Relaxed structures: Ge/Si0.46875Ge0.53125 on Si0.3125Ge0.6875(001)

Each layer is strained to the substrate's lattice, and an alloy is one quasirandom cell.

Bulk Si0.46875Ge0.53125, strained in its (001) plane (17 Ge and 15 Si atoms), relaxed in r2SCAN+rVV10:
32
Lattice="7.8941 0 0 0 7.8941 0 0 0 11.0119" pbc="T T T"
Ge 3.982 0.012 0.653
Ge 7.86 0.014 0.712
Ge 0.026 3.934 0.712
Ge 3.92 3.936 0.653
Ge 1.99 0.004 2.07
Si 5.903 0.03 2.091
Si 1.99 3.942 2.07
Ge 5.903 3.917 2.092
Si 5.89 1.945 3.463
Ge 2.004 2.004 3.463
Ge 2.004 5.889 3.465
Ge 5.89 5.952 3.464
Si 3.972 1.973 4.837
Ge 7.867 1.973 4.838
Ge -0.001 5.92 4.875
Si 3.948 5.92 4.869
Si 0.024 0.012 6.227
Si 3.923 0.011 6.173
Si 3.98 3.935 6.173
Si 7.862 3.934 6.227
Si 1.989 0.031 7.544
Ge 5.906 0.026 7.55
Ge 1.989 3.916 7.543
Si 5.906 3.92 7.55
Si 2.004 1.946 8.924
Si 5.891 2.002 8.925
Ge 5.889 5.89 8.926
Ge 2.005 5.951 8.925
Ge 0 1.974 10.268
Si 3.947 1.974 10.27
Si 3.951 5.921 10.318
Ge 7.89 5.921 10.321

A superlattice of the two layers (76 Ge and 20 Si atoms), relaxed in r2SCAN:
96
Lattice="7.8941 0 0 0 7.8941 0 0 0 33.6261" pbc="T T T"
Ge 0.002 0.004 0.742
Ge 3.946 0.002 0.703
Ge 3.958 3.944 0.703
Ge 7.884 3.941 0.742
Ge 1.983 3.941 2.142
Ge 1.983 0.005 2.151
Ge 5.912 -0.001 2.151
Ge 5.912 3.947 2.16
Ge 1.978 1.975 3.574
Ge 5.917 1.971 3.575
Ge 1.978 5.919 3.565
Ge 5.917 5.922 3.575
Ge 0 1.973 4.993
Ge 3.947 1.973 5
Ge 0.002 5.92 4.991
Ge 3.946 5.92 4.998
Ge 0.001 -0.001 6.417
Ge 3.946 -0.001 6.421
Ge 0.001 3.947 6.417
Ge 3.947 3.947 6.421
Ge 1.973 0 7.843
Ge 5.922 -0.001 7.842
Ge 1.973 3.947 7.843
Ge 5.921 3.947 7.842
Ge 1.973 1.973 9.266
Ge 5.921 1.974 9.266
Ge 1.973 5.921 9.266
Ge 5.921 5.92 9.266
Ge 0.001 1.974 10.689
Ge 3.946 1.974 10.69
Ge 0 5.921 10.689
Ge 3.947 5.921 10.69
Ge 3.948 0 12.114
Ge 7.893 0 12.111
Ge 0.002 3.948 12.111
Ge 3.945 3.948 12.114
Ge 5.922 0 13.539
Ge 1.971 3.95 13.542
Ge 5.922 3.948 13.53
Ge 1.971 7.892 13.533
Ge 1.969 1.968 14.956
Ge 5.925 1.98 14.954
Ge 1.968 5.927 14.966
Ge 5.925 5.915 14.956
Ge -0.001 1.974 16.387
Ge 3.947 1.974 16.371
Ge 3.953 5.921 16.378
Ge 7.888 5.921 16.395
Ge 3.977 0.004 17.801
Ge 7.863 0.005 17.821
Ge 0.02 3.944 17.821
Ge 3.925 3.945 17.801
Si 5.912 0.024 19.214
Si 1.98 3.949 19.191
Ge 5.912 3.923 19.223
Ge 1.981 7.892 19.199
Si 5.894 1.943 20.581
Ge 2 2.005 20.58
Ge 2.001 5.888 20.592
Ge 5.893 5.953 20.593
Si 3.972 1.973 21.949
Ge 7.867 1.972 21.958
Ge 0 5.92 21.999
Si 3.948 5.92 21.988
Si 0.025 0.013 23.343
Si 3.922 0.012 23.285
Si 3.981 3.935 23.285
Si 7.862 3.933 23.342
Si 1.99 0.032 24.653
Ge 5.905 0.027 24.659
Ge 1.99 3.916 24.653
Si 5.905 3.92 24.659
Si 2.003 1.945 26.028
Si 5.891 2.002 26.029
Ge 5.89 5.889 26.031
Ge 2.004 5.952 26.031
Ge 0 1.974 27.37
Si 3.947 1.974 27.368
Si 3.951 5.921 27.419
Ge 7.889 5.921 27.425
Ge 3.984 0.014 28.761
Ge 7.858 0.016 28.826
Ge 0.028 3.933 28.825
Ge 3.918 3.935 28.761
Ge 1.993 0.006 30.174
Si 5.9 0.032 30.204
Si 1.993 3.939 30.183
Ge 5.9 3.915 30.196
Ge 2.011 1.998 31.575
Si 5.883 1.95 31.575
Ge 2.011 5.894 31.564
Ge 5.883 5.946 31.564
Ge 7.867 1.972 32.935
Si 3.973 1.972 32.953
Ge -0.001 5.92 32.953
Si 3.948 5.92 32.968
